Relaxed point defects in Ca3Si2O7 (P21/c)

Each is one defect in a periodic cell, named by the atoms that it adds and removes. Nearby atoms may have rearranged, and its site needn't be the most stable one. Unless it was free, the lattice is the bulk crystal's, which may come from another functional.

One interstitial S atom (Ca24O56SSi16, charge -1, atomic moments summing to 0.7 μB), relaxed in r2SCAN:
97
Lattice="5.2063 0 -9.1866 7.8582 -8.89 0.0058 -7.8582 -8.89 -0.0058" pbc="T T T"
Ca 7.397 -12.788 -9.081
Ca 7.443 -3.981 -9.097
S 3.345 -7.366 -8.744
O 5.263 -14.829 -8.538
O 5.846 -5.749 -8.521
O 8.327 -7.96 -8.376
Si 4.59 -2.488 -8.351
Si 4.653 -11.507 -8.343
O 4.643 -9.916 -8.289
O 0.365 -7.968 -8.263
O 4.461 -0.878 -8.276
O 9.035 -5.335 -7.858
O 3.198 -3.126 -7.854
O 3.248 -12.09 -7.827
O 1.031 -5.285 -7.793
Ca 2.2 -9.66 -7.696
Ca 9.983 -9.683 -7.726
Ca 6.015 -8.214 -7.705
O 0.393 -11.176 -7.558
Ca -1.92 -8.181 -7.618
O 8.249 -11.171 -7.541
O 5.828 -12.046 -7.283
Si 8.624 -6.794 -7.306
O 5.768 -3.029 -7.309
Si 0.698 -6.768 -7.233
Si -0.808 -11.228 -6.479
O 9.906 -7.506 -6.479
Si 7.06 -11.245 -6.443
O 1.847 -7.422 -6.184
O 7.451 -6.773 -6.192
O -0.565 -6.738 -6.203
Ca 1.812 -12.637 -6.137
Ca 5.714 -5.263 -6.111
Ca 1.83 -3.761 -6.121
Ca 5.645 -14.123 -6.005
O 4.551 -7.612 -6.044
O -1.233 -9.784 -5.889
O 6.633 -9.79 -5.9
O -3.281 -7.604 -5.842
O 3.302 -14.235 -5.466
O 3.37 -5.325 -5.499
Si 3.176 -15.846 -5.393
O -0.486 -12.403 -5.421
O 7.413 -12.39 -5.369
Si 3.232 -6.934 -5.411
O 2.392 -10.29 -5.26
O 2.441 -1.388 -5.247
Ca 0.266 -8.379 -4.675
Ca 8.262 -8.371 -4.666
Ca -3.057 -9.397 -4.479
Ca 4.809 -9.316 -4.507
O 2.673 -16.31 -3.915
O 3.066 -7.443 -3.875
Si 1.974 -10.756 -3.756
O -2.143 -5.268 -3.751
O 5.732 -5.342 -3.804
Si 2.012 -1.895 -3.757
O 1.86 -12.368 -3.684
O 1.913 -3.501 -3.707
O 6.419 -7.976 -3.297
O 8.482 -10.153 -3.246
O 0.593 -10.118 -3.232
O -1.481 -7.924 -3.239
Ca -0.467 -12.474 -3.119
Ca 3.463 -5.062 -3.088
Ca -0.437 -3.59 -3.103
Ca 3.327 -13.976 -3.045
O 5.642 -10.995 -2.965
O -2.191 -10.981 -2.939
O -4.658 -10.252 -2.721
O 3.18 -10.209 -2.744
Si -1.852 -6.451 -2.692
Si 6.052 -6.507 -2.74
O -0.505 -14.708 -1.945
Si -3.399 -10.977 -1.861
Si 4.433 -10.925 -1.895
O -0.585 -5.762 -1.819
O -3.154 -6.468 -1.729
O 4.895 -6.536 -1.611
Ca 7.077 -9.535 -1.54
Ca 3.136 -8.002 -1.5
O 2.015 -5.658 -1.511
Ca -0.802 -9.425 -1.446
Ca -4.762 -8.057 -1.365
O -3.773 -12.446 -1.325
O 3.981 -12.366 -1.327
O 2.004 -14.592 -1.246
O 0.861 -7.924 -0.975
O 0.745 -16.866 -0.914
Si 0.689 -6.318 -0.863
Si 0.601 -15.258 -0.829
O -3.122 -9.831 -0.778
O 4.774 -9.768 -0.828
O -0.202 -2.954 -0.668
O -0.146 -12.04 -0.64
Ca -2.185 -13.86 -0.073
Ca -2.371 -4.844 -0.112

One interstitial S atom (Ca24O56SSi16, charge +1, atomic moments summing to 0.8 μB), loosely relaxed in r2SCAN:
97
Lattice="5.2063 0 -9.1866 7.8582 -8.89 0.0058 -7.8582 -8.89 -0.0058" pbc="T T T"
Ca 7.313 -12.808 -9.096
Ca 7.651 -3.893 -9.07
O 5.175 -6.132 -8.721
O 5.34 -14.803 -8.577
S 3.721 -7 -8.567
Si 4.615 -11.478 -8.355
O 8.356 -7.99 -8.361
Si 4.569 -2.568 -8.38
O 4.57 -9.879 -8.312
O 0.627 -7.945 -8.327
O 4.516 -0.958 -8.348
O 3.223 -12.082 -7.836
O 9.053 -5.357 -7.836
O 1.034 -5.263 -7.777
Ca 2.212 -9.71 -7.688
Ca 10.01 -9.722 -7.693
Ca 6.121 -8.39 -7.657
Ca -1.893 -8.242 -7.681
O 3.217 -3.127 -7.712
O 0.441 -11.17 -7.517
O 8.23 -11.173 -7.547
O 5.864 -3.145 -7.485
O 5.795 -12.02 -7.303
Si 8.614 -6.811 -7.292
Si 0.719 -6.753 -7.242
Si -0.826 -11.274 -6.516
Si 7.05 -11.282 -6.447
O 9.798 -7.532 -6.347
O -0.59 -6.818 -6.288
O 7.333 -6.771 -6.3
O 1.877 -7.382 -6.183
Ca 5.625 -14.162 -6.077
Ca 1.837 -12.657 -6.116
O 4.527 -7.597 -6.101
O -1.318 -9.846 -5.961
O -3.33 -7.66 -5.99
Ca 5.697 -5.23 -5.962
Ca 1.814 -3.777 -6.047
O 6.623 -9.83 -5.875
O 3.297 -14.271 -5.489
O -0.534 -12.447 -5.452
Si 3.194 -15.879 -5.395
O 7.387 -12.444 -5.392
Si 3.241 -6.916 -5.366
O 3.388 -5.31 -5.427
O 2.439 -10.279 -5.269
O 2.414 -1.44 -5.174
Ca 0.177 -8.44 -4.755
Ca 8.214 -8.437 -4.664
Ca -3.149 -9.428 -4.53
Ca 4.757 -9.344 -4.522
O 2.861 -16.359 -3.873
Si 1.966 -10.761 -3.784
O 3.12 -7.436 -3.834
O -2.23 -5.331 -3.805
O 1.866 -12.376 -3.716
O 5.713 -5.341 -3.74
Si 1.979 -1.942 -3.682
O 1.873 -3.551 -3.606
O 0.544 -10.165 -3.332
O -1.585 -8.017 -3.311
O 6.393 -7.994 -3.305
O 8.435 -10.195 -3.215
Ca 3.34 -13.977 -3.071
Ca -0.477 -12.496 -3.148
Ca -0.521 -3.6 -3.137
O -2.219 -10.995 -2.991
O 5.559 -11.005 -3.008
Ca 3.452 -5.095 -3.001
Si -1.851 -6.516 -2.789
O 3.114 -10.181 -2.724
Si 6.062 -6.532 -2.711
O -4.702 -10.286 -2.639
O -0.403 -5.928 -2.161
O -0.457 -14.752 -1.967
Si -3.374 -10.968 -1.863
Si 4.376 -10.921 -1.914
Ca -0.783 -9.556 -1.552
O 4.93 -6.558 -1.555
O -2.957 -6.462 -1.599
Ca 7.043 -9.549 -1.541
Ca 3.227 -8.071 -1.453
O 3.875 -12.346 -1.357
Ca -4.702 -8.043 -1.43
O 2.067 -14.641 -1.276
O -3.702 -12.446 -1.304
O 2.042 -5.683 -1.195
O 0.879 -8.062 -1.068
Si 0.683 -6.482 -1.074
O 0.792 -16.904 -0.907
Si 0.658 -15.294 -0.86
O -3.042 -9.808 -0.796
O 4.765 -9.804 -0.817
O -0.178 -11.999 -0.659
O -0.477 -3.136 -0.709
Ca -2.524 -4.626 -0.147
Ca -2.105 -13.896 -0.045

One interstitial S atom (Ca24O56SSi16, charge +3, atomic moments summing to 0.7 μB), loosely relaxed in r2SCAN:
97
Lattice="5.2063 0 -9.1866 7.8582 -8.89 0.0058 -7.8582 -8.89 -0.0058" pbc="T T T"
Ca 7.266 -12.99 -9.132
Ca 7.521 -3.829 -9.14
O 8.527 -7.898 -8.677
S 8.217 -9.61 -8.575
O 5.525 -14.766 -8.516
O 5.117 -5.866 -8.495
Si 4.756 -2.625 -8.467
O 4.697 -0.999 -8.463
Si 4.606 -11.441 -8.39
O 0.467 -7.934 -8.406
O 4.446 -9.842 -8.3
O 3.279 -12.155 -7.855
O 9.016 -5.35 -7.895
O 3.32 -3.15 -7.948
O 1.072 -5.281 -7.841
Ca 2.141 -9.665 -7.73
Ca -1.763 -8.27 -7.678
O 8.316 -11.123 -7.581
Ca 5.615 -8.1 -7.613
O 0.488 -11.197 -7.507
O 5.855 -11.939 -7.372
Si 8.584 -6.786 -7.386
O 5.891 -3.121 -7.356
Si 0.73 -6.772 -7.324
Ca 10.746 -9.614 -7.242
Si -0.742 -11.277 -6.458
Si 7.025 -11.221 -6.453
O 2.044 -7.445 -6.528
O 7.262 -6.872 -6.503
O 9.715 -7.558 -6.448
O -0.483 -6.788 -6.247
Ca 5.693 -14.129 -6.114
Ca 1.899 -12.66 -6.129
O -3.514 -7.955 -6.139
Ca 1.911 -3.785 -6.144
O 6.647 -9.747 -5.972
Ca 5.679 -5.201 -6.04
O -1.188 -9.826 -5.911
O 4.522 -7.662 -5.717
O 3.375 -14.374 -5.599
Si 3.156 -15.959 -5.477
O 3.382 -5.32 -5.503
O -0.43 -12.455 -5.402
O 7.438 -12.377 -5.45
Si 3.139 -6.913 -5.401
O 2.615 -10.267 -5.178
O 2.69 -1.596 -5.227
Ca 0.351 -8.33 -4.705
Ca 8.156 -8.278 -4.686
Ca 4.864 -9.468 -4.437
Ca -2.937 -9.43 -4.439
O 2.75 -16.397 -3.973
O 2.484 -7.276 -3.957
O 5.764 -5.382 -3.778
O -2.179 -5.311 -3.837
Si 2.066 -1.955 -3.763
O 1.944 -12.365 -3.692
Si 2.047 -10.758 -3.737
O 1.848 -3.55 -3.669
O 8.52 -10.127 -3.442
O 0.678 -10.073 -3.263
O -1.464 -7.941 -3.312
O 6.413 -8.035 -3.243
Ca 3.354 -14.046 -3.113
Ca -0.431 -12.542 -3.116
Ca 3.412 -5.032 -3.051
Ca -0.443 -3.649 -3.114
O -2.162 -11.021 -2.947
Si -1.873 -6.48 -2.761
O -4.676 -10.306 -2.666
Si 5.96 -6.577 -2.714
O 3.191 -10.199 -2.591
O 5.665 -10.882 -2.499
Si -3.359 -10.977 -1.857
O -0.63 -5.757 -1.896
Ca 2.735 -7.848 -1.8
O -0.7 -14.801 -1.75
Si 4.302 -11.033 -1.695
O 4.667 -6.631 -1.745
O -3.091 -6.538 -1.697
Ca 7.339 -9.594 -1.608
Ca -0.768 -9.535 -1.557
O 1.907 -14.608 -1.48
Ca -4.753 -8.085 -1.493
O -3.724 -12.452 -1.317
O 3.912 -12.493 -1.238
O 1.912 -5.66 -1.236
O 0.8 -16.887 -0.896
Si 0.602 -15.295 -0.85
O -3.052 -9.793 -0.814
O 0.63 -7.887 -0.833
Si 0.488 -6.267 -0.779
O -0.137 -11.912 -0.69
O 0.059 -3.079 -0.749
O 4.305 -9.965 -0.282
Ca -2.235 -13.875 -0.119
Ca -2.312 -5.03 -0.056

One interstitial Cu atom (Ca24CuO56Si16, charge +1), loosely relaxed in r2SCAN:
97
Lattice="5.2063 0 -9.1866 7.8582 -8.89 0.0058 -7.8582 -8.89 -0.0058" pbc="T T T"
Ca 7.474 -12.782 -9.09
Ca 7.448 -3.895 -9.107
O 0.453 -7.921 -8.576
O 5.276 -14.642 -8.456
O 5.322 -5.878 -8.504
O 8.27 -7.975 -8.364
Si 4.683 -11.451 -8.33
Si 4.612 -2.506 -8.346
O 4.484 -0.902 -8.275
O 4.569 -9.843 -8.209
O 3.291 -12.107 -7.852
O 1.178 -5.328 -7.909
O 8.97 -5.331 -7.868
O 3.251 -3.157 -7.791
Ca 10.005 -9.687 -7.697
Ca -1.911 -8.198 -7.623
Ca 5.979 -8.21 -7.616
O 0.467 -11.209 -7.53
O 8.299 -11.198 -7.496
Ca 2.285 -9.828 -7.542
Si 0.756 -6.81 -7.429
O 5.846 -3.045 -7.365
O 5.848 -11.989 -7.264
Si 8.584 -6.796 -7.317
O 2.006 -7.538 -6.551
Si -0.763 -11.244 -6.48
O 9.875 -7.489 -6.486
Si 7.092 -11.249 -6.418
O -0.461 -6.783 -6.354
O 7.389 -6.741 -6.226
Ca 5.676 -14.131 -6.051
Ca 1.833 -12.711 -6.137
Ca 5.64 -5.247 -6.06
Ca 1.838 -3.74 -6.089
O -1.17 -9.78 -5.937
O 6.687 -9.789 -5.86
O -3.293 -7.65 -5.856
O 4.549 -7.63 -5.899
O 3.353 -14.245 -5.5
O 3.277 -5.366 -5.498
Si 3.18 -15.846 -5.426
O -0.486 -12.425 -5.421
Si 3.15 -6.976 -5.45
O 7.423 -12.4 -5.337
O 2.575 -10.381 -5.267
O 2.517 -1.402 -5.176
Ca 0.378 -8.31 -4.706
Ca 8.195 -8.332 -4.702
Ca -2.956 -9.448 -4.508
Ca 4.834 -9.414 -4.512
O 2.631 -7.449 -3.977
O 2.63 -16.256 -3.941
Si 2.047 -10.813 -3.787
O -2.184 -5.33 -3.761
O 5.643 -5.332 -3.789
O 1.885 -12.417 -3.7
Si 2.082 -1.823 -3.667
O 1.862 -3.416 -3.564
O 0.665 -10.124 -3.359
O -1.429 -7.966 -3.294
O 6.407 -7.94 -3.267
Ca -0.439 -12.55 -3.159
O 8.696 -9.869 -3.069
Ca 3.33 -5.111 -3.053
Ca -0.467 -3.63 -3.075
Ca 3.359 -13.982 -3.046
O -2.114 -11.015 -2.922
O 5.688 -10.982 -2.936
O 3.202 -10.271 -2.716
Si -1.825 -6.512 -2.74
Si 5.953 -6.493 -2.719
O -4.532 -10.212 -2.642
Si 4.469 -10.97 -1.864
O -0.592 -5.809 -1.859
O -0.701 -14.608 -1.823
Si -3.3 -11.011 -1.832
Ca -5.385 -8.084 -1.77
O 4.734 -6.576 -1.661
O -3.06 -6.544 -1.641
Ca -0.593 -9.65 -1.544
Ca 7.006 -9.513 -1.514
Ca 3.043 -8.083 -1.452
O 1.875 -14.587 -1.33
O -3.769 -12.458 -1.32
O 4.084 -12.441 -1.325
O 1.961 -5.681 -1.302
O 0.724 -7.955 -0.886
O 0.478 -16.743 -0.795
Si 0.467 -15.126 -0.758
O 4.755 -9.807 -0.788
Si 0.589 -6.349 -0.804
Cu -2.962 -8.148 -0.735
O -0.228 -3.006 -0.669
O -0.019 -11.862 -0.641
O -2.875 -9.992 -0.64
Ca -2.283 -13.873 -0.053
Ca -2.167 -4.889 -0.051

One interstitial Cu atom (Ca24CuO56Si16, charge +3), loosely relaxed in r2SCAN:
97
Lattice="5.2063 0 -9.1866 7.8582 -8.89 0.0058 -7.8582 -8.89 -0.0058" pbc="T T T"
Ca 3.051 -13.839 -9.166
Ca 7.337 -12.723 -9.104
Ca 7.543 -3.916 -9.133
O 5.362 -14.492 -8.645
O 4.78 -5.982 -8.598
O 4.678 -1.163 -8.564
Si 4.606 -2.767 -8.453
O 8.884 -7.961 -8.383
O 0.517 -7.943 -8.311
Si 4.649 -11.177 -8.136
Ca 6.973 -9.07 -7.957
Cu 4.643 -7.754 -8.01
O 3.242 -11.896 -7.924
O 9.021 -5.261 -7.853
O 3.185 -3.156 -7.805
Ca 2.001 -9.694 -7.686
Ca 10.326 -9.716 -7.664
O 4.441 -9.578 -7.714
Ca -1.995 -8.312 -7.732
O 0.96 -5.267 -7.727
O 0.336 -11.174 -7.597
O 8.161 -11.041 -7.499
Si 8.544 -6.724 -7.377
O 5.811 -3.28 -7.425
Si 0.567 -6.748 -7.228
O 5.699 -11.83 -7.022
O 6.992 -6.908 -6.981
Si -0.88 -11.336 -6.545
O 3.979 -16.875 -6.365
Si 7.088 -11.26 -6.275
O -0.777 -6.867 -6.331
O 4.342 -7.516 -6.22
Ca 5.668 -14.037 -6.059
Ca 1.876 -12.644 -6.145
O 1.718 -7.328 -6.124
Ca 5.639 -5.296 -6.093
O -1.423 -9.926 -5.978
O 9.352 -7.126 -5.973
Ca 1.853 -3.739 -6.044
O 6.759 -9.784 -5.716
O 3.432 -14.305 -5.589
Si 3.069 -15.877 -5.458
O -0.468 -12.504 -5.513
Si 3.097 -6.857 -5.37
O 3.323 -5.274 -5.407
O 7.483 -12.486 -5.347
O 2.429 -10.261 -5.295
O 2.351 -1.48 -5.111
Ca 0.063 -8.52 -4.839
Ca 4.749 -9.354 -4.635
Ca -3.272 -9.407 -4.543
Ca 8.247 -8.5 -4.518
O 3.031 -16.371 -3.901
O 3.182 -7.44 -3.868
Si 2.004 -10.744 -3.797
O -2.178 -5.347 -3.782
O 5.721 -5.316 -3.845
O 1.896 -12.361 -3.745
Si 1.981 -1.984 -3.593
O 1.877 -3.586 -3.504
O -1.641 -8.056 -3.414
Ca -0.47 -12.496 -3.309
O 0.596 -10.115 -3.329
O 6.4 -7.923 -3.309
Ca 3.404 -13.97 -3.091
Ca -0.516 -3.679 -3.072
O 0.607 -1.335 -3.081
O -2.206 -11.038 -2.956
O 5.612 -11.001 -3.016
Ca 3.476 -5.081 -2.99
Si -1.863 -6.579 -2.797
Si 6.105 -6.435 -2.759
O 3.164 -10.188 -2.734
O -4.673 -10.28 -2.609
O -0.383 -6.097 -2.149
O -0.43 -14.597 -2.032
Si 4.429 -10.95 -1.917
Si -3.363 -10.976 -1.824
Ca -0.845 -9.562 -1.716
Ca 7.006 -9.452 -1.58
O -2.937 -6.569 -1.591
O 4.976 -6.439 -1.596
Ca 3.417 -8.003 -1.512
Ca -4.734 -8.012 -1.427
O 2.103 -14.587 -1.302
O -3.728 -12.447 -1.272
O 3.969 -12.382 -1.339
O 1.962 -5.943 -1.015
O 0.674 -16.753 -0.872
Si 0.654 -15.139 -0.876
O -2.98 -9.809 -0.772
O 4.786 -9.817 -0.818
Si 0.454 -6.392 -0.793
O -0.316 -3.544 -0.668
O 0.184 -11.287 -0.38
O 0.372 -8.028 -0.423
Ca -2.535 -4.894 -0.075

One interstitial Cu atom (Ca24CuO56Si16, charge -1), loosely relaxed in r2SCAN:
97
Lattice="5.2063 0 -9.1866 7.8582 -8.89 0.0058 -7.8582 -8.89 -0.0058" pbc="T T T"
Ca 7.383 -12.776 -9.095
Ca 7.41 -3.992 -9.115
Cu 3.458 -7.414 -8.592
O 5.272 -14.819 -8.524
O 5.839 -5.76 -8.492
O 8.311 -7.966 -8.379
Si 4.59 -2.51 -8.362
Si 4.627 -11.47 -8.335
O 4.573 -9.871 -8.272
O 0.405 -8.003 -8.282
O 4.453 -0.899 -8.268
O 9.028 -5.338 -7.871
O 3.192 -3.165 -7.907
O 3.229 -12.081 -7.836
O 1.033 -5.308 -7.808
Ca 2.147 -9.719 -7.699
Ca 9.982 -9.689 -7.744
Ca 6.023 -8.224 -7.656
O 0.366 -11.21 -7.565
O 8.24 -11.172 -7.551
Ca -1.91 -8.203 -7.622
O 5.806 -12.011 -7.278
Si 0.726 -6.798 -7.252
Si 8.629 -6.799 -7.318
O 5.739 -3.049 -7.284
Si -0.826 -11.252 -6.475
O 9.931 -7.508 -6.52
Si 7.062 -11.245 -6.442
O 1.889 -7.463 -6.22
O -0.539 -6.771 -6.222
O 7.474 -6.77 -6.185
Ca 1.802 -12.661 -6.14
Ca 5.705 -5.284 -6.093
Ca 1.842 -3.767 -6.139
Ca 5.669 -14.139 -6.021
O 4.604 -7.602 -5.953
O -1.227 -9.797 -5.892
O 6.644 -9.793 -5.885
O -3.268 -7.614 -5.841
O 3.32 -14.24 -5.484
O 3.35 -5.342 -5.484
Si 3.184 -15.851 -5.415
O -0.493 -12.419 -5.414
O 7.421 -12.401 -5.385
Si 3.241 -6.952 -5.391
O 2.393 -10.317 -5.275
O 2.467 -1.411 -5.257
Ca 0.275 -8.377 -4.676
Ca 8.266 -8.353 -4.652
Ca -3.056 -9.417 -4.493
Ca 4.821 -9.339 -4.486
O 2.643 -16.309 -3.948
O 3.01 -7.461 -3.86
Si 1.972 -10.774 -3.769
O 5.72 -5.352 -3.786
O -2.088 -5.287 -3.775
Si 2.015 -1.901 -3.767
O 1.843 -12.384 -3.691
O 1.91 -3.506 -3.707
O 8.486 -10.151 -3.264
O 6.421 -7.983 -3.271
O 0.598 -10.123 -3.245
O -1.474 -7.944 -3.234
Ca 3.319 -13.982 -3.065
Ca -0.477 -12.496 -3.122
Ca 3.437 -5.08 -3.078
Ca -0.43 -3.614 -3.107
O 5.652 -11.017 -2.955
O -2.197 -10.998 -2.943
O 3.181 -10.23 -2.757
O -4.66 -10.252 -2.724
Si -1.867 -6.47 -2.701
Si 6.034 -6.516 -2.721
O -0.532 -14.709 -1.912
Si -3.405 -10.984 -1.865
Si 4.432 -10.942 -1.896
O -3.195 -6.471 -1.787
O -0.642 -5.786 -1.756
O 4.865 -6.546 -1.604
Ca 7.09 -9.552 -1.537
Ca -0.799 -9.473 -1.477
Ca 3.104 -8.019 -1.495
O 1.967 -5.687 -1.519
Ca -4.755 -8.065 -1.376
O 1.988 -14.584 -1.256
O -3.788 -12.45 -1.326
O 3.964 -12.379 -1.338
O 0.744 -16.865 -0.898
O 0.812 -7.948 -0.932
Si 0.597 -15.257 -0.818
O -3.112 -9.834 -0.785
O 4.769 -9.775 -0.838
Si 0.655 -6.338 -0.832
O -0.129 -2.941 -0.668
O -0.144 -11.981 -0.635
Ca -2.198 -13.86 -0.069
Ca -2.419 -4.91 -0.138

One interstitial Cu atom (Ca24CuO56Si16, atomic moments summing to 0.5 μB), loosely relaxed in r2SCAN:
97
Lattice="5.2063 0 -9.1866 7.8582 -8.89 0.0058 -7.8582 -8.89 -0.0058" pbc="T T T"
Ca 7.472 -12.783 -9.097
Ca 7.402 -3.935 -9.101
O 5.259 -14.764 -8.494
O 0.48 -7.913 -8.475
O 5.512 -5.79 -8.509
Si 4.675 -11.491 -8.356
O 8.265 -7.975 -8.378
Si 4.618 -2.501 -8.354
O 4.584 -9.89 -8.258
O 4.472 -0.895 -8.27
O 3.278 -12.118 -7.856
O 8.976 -5.342 -7.871
O 1.128 -5.3 -7.835
O 3.253 -3.18 -7.847
Ca 9.998 -9.683 -7.712
Ca 5.922 -8.191 -7.659
Ca 2.274 -9.794 -7.603
Ca -1.908 -8.196 -7.634
O 0.45 -11.211 -7.535
O 8.287 -11.188 -7.522
O 5.851 -12.027 -7.3
Si 0.747 -6.79 -7.337
Si 8.577 -6.806 -7.321
O 5.819 -3.031 -7.327
Si -0.768 -11.238 -6.473
O 9.865 -7.505 -6.49
Si 7.08 -11.252 -6.444
O 1.922 -7.515 -6.37
O -0.515 -6.78 -6.31
O 7.388 -6.757 -6.224
Ca 5.655 -14.143 -6.053
Ca 1.822 -12.697 -6.139
Ca 5.66 -5.247 -6.072
Ca 1.846 -3.745 -6.116
O -1.167 -9.774 -5.923
O 6.65 -9.796 -5.9
O -3.308 -7.657 -5.853
O 4.542 -7.643 -5.917
O 3.324 -14.261 -5.486
O 3.307 -5.367 -5.493
Si 3.159 -15.867 -5.414
O -0.488 -12.414 -5.407
O 7.417 -12.402 -5.367
Si 3.173 -6.976 -5.404
O 2.536 -10.372 -5.256
O 2.506 -1.42 -5.241
Ca 0.359 -8.323 -4.677
Ca 8.196 -8.34 -4.686
Ca -2.984 -9.461 -4.521
Ca 4.823 -9.416 -4.513
O 2.61 -16.292 -3.936
O 2.763 -7.447 -3.898
Si 2.023 -10.805 -3.77
O -2.158 -5.333 -3.783
O 5.67 -5.344 -3.789
O 1.86 -12.41 -3.689
O 1.893 -3.47 -3.658
Si 2.042 -1.867 -3.746
O 0.649 -10.116 -3.308
O -1.44 -7.975 -3.284
O 6.386 -7.97 -3.27
O 8.551 -10.052 -3.219
Ca 3.353 -13.975 -3.055
Ca -0.46 -12.522 -3.126
Ca 3.379 -5.08 -3.056
Ca -0.443 -3.621 -3.102
O -2.161 -11.003 -2.913
O 5.678 -11.008 -2.947
O 3.197 -10.278 -2.71
O -4.614 -10.22 -2.709
Si -1.868 -6.522 -2.741
Si 5.975 -6.51 -2.722
O -0.635 -14.672 -1.864
Si 4.472 -10.976 -1.867
Si -3.368 -10.95 -1.835
O -3.18 -6.602 -1.768
O -0.661 -5.81 -1.81
Ca -5.05 -8.053 -1.624
O 4.772 -6.557 -1.641
Ca -0.699 -9.563 -1.514
Ca 7.057 -9.541 -1.536
Ca 3.06 -8.066 -1.48
O 1.938 -5.651 -1.412
O 1.925 -14.576 -1.299
O -3.8 -12.405 -1.296
O 4.079 -12.442 -1.317
O 0.635 -16.814 -0.875
O 0.76 -7.935 -0.912
Si 0.528 -15.2 -0.797
O 4.778 -9.807 -0.803
Si 0.601 -6.33 -0.831
O -0.071 -11.933 -0.668
O -3.032 -9.803 -0.748
O -0.143 -2.958 -0.669
Cu -2.647 -7.753 -0.198
Ca -2.268 -13.877 -0.07
Ca -2.208 -4.962 -0.038

One interstitial Cu atom (Ca24CuO56Si16, charge +2, atomic moments summing to 0.9 μB), loosely relaxed in r2SCAN:
97
Lattice="5.2063 0 -9.1866 7.8582 -8.89 0.0058 -7.8582 -8.89 -0.0058" pbc="T T T"
Ca 7.497 -12.772 -9.095
Ca 7.442 -3.885 -9.101
O 0.671 -7.895 -8.694
O 5.298 -5.881 -8.504
O 5.233 -14.642 -8.433
O 8.261 -7.971 -8.372
Si 4.708 -11.471 -8.334
Si 4.606 -2.494 -8.336
O 4.452 -0.894 -8.275
O 4.593 -9.859 -8.227
O 3.296 -12.1 -7.878
O 1.228 -5.309 -7.912
O 8.956 -5.319 -7.874
O 3.261 -3.152 -7.756
Ca 9.984 -9.683 -7.706
Ca -2.002 -8.194 -7.598
Ca 5.98 -8.213 -7.609
O 0.482 -11.169 -7.539
O 8.302 -11.209 -7.482
Ca 2.35 -9.867 -7.503
Si 0.829 -6.792 -7.459
O 5.861 -3.021 -7.381
Si 8.579 -6.788 -7.33
O 5.851 -12.007 -7.249
Si -0.751 -11.222 -6.491
O 2.021 -7.542 -6.549
O 9.879 -7.478 -6.508
O -0.46 -6.846 -6.49
Si 7.096 -11.267 -6.404
O 7.383 -6.737 -6.238
Ca 5.676 -14.135 -6.064
Ca 1.83 -12.712 -6.146
Ca 5.636 -5.235 -6.063
Ca 1.853 -3.728 -6.07
O -1.172 -9.763 -5.942
O 6.692 -9.805 -5.851
O 4.55 -7.639 -5.882
O -3.3 -7.655 -5.812
O 3.363 -14.234 -5.519
O 3.274 -5.371 -5.471
Si 3.167 -15.831 -5.434
O -0.479 -12.411 -5.44
Si 3.155 -6.981 -5.428
O 7.427 -12.422 -5.326
O 2.611 -10.405 -5.273
O 2.526 -1.398 -5.161
Ca 0.354 -8.302 -4.703
Ca 8.164 -8.323 -4.728
Ca -2.964 -9.498 -4.529
Ca 4.841 -9.431 -4.506
O 2.578 -16.208 -3.958
O 2.609 -7.457 -3.968
Si 2.059 -10.823 -3.799
O -2.198 -5.382 -3.767
O 5.652 -5.33 -3.79
O 1.877 -12.424 -3.704
Si 2.09 -1.8 -3.651
O 1.846 -3.384 -3.521
O 0.679 -10.114 -3.395
O 6.406 -7.943 -3.26
Ca -0.434 -12.584 -3.183
O -1.491 -8.028 -3.176
Ca -0.474 -3.648 -3.064
Ca 3.334 -13.982 -3.045
O 8.743 -9.793 -3.036
Ca 3.325 -5.098 -3.038
O -2.089 -11.036 -2.909
O 5.701 -10.984 -2.933
O 3.205 -10.283 -2.721
Si -1.832 -6.525 -2.719
Si 5.949 -6.493 -2.717
O -4.5 -10.185 -2.641
Si 4.472 -10.978 -1.871
Ca -5.544 -8.117 -1.887
O -0.6 -5.817 -1.859
O -0.705 -14.617 -1.812
Si -3.284 -11.006 -1.838
O 4.72 -6.571 -1.67
O -3.07 -6.537 -1.604
Ca -0.514 -9.711 -1.547
Ca 6.984 -9.508 -1.504
Ca 3.037 -8.086 -1.461
O 1.866 -14.603 -1.302
O 4.094 -12.452 -1.337
O -3.771 -12.428 -1.295
O 1.953 -5.671 -1.292
O 0.706 -7.955 -0.883
O 4.742 -9.813 -0.791
Si 0.587 -6.348 -0.797
O 0.458 -16.743 -0.739
Si 0.45 -15.121 -0.729
O -2.831 -9.934 -0.673
Cu -3.102 -8.137 -0.733
O -0.262 -3.007 -0.663
O 0.028 -11.879 -0.638
Ca -2.294 -13.885 -0.051
Ca -2.13 -4.83 -0.053
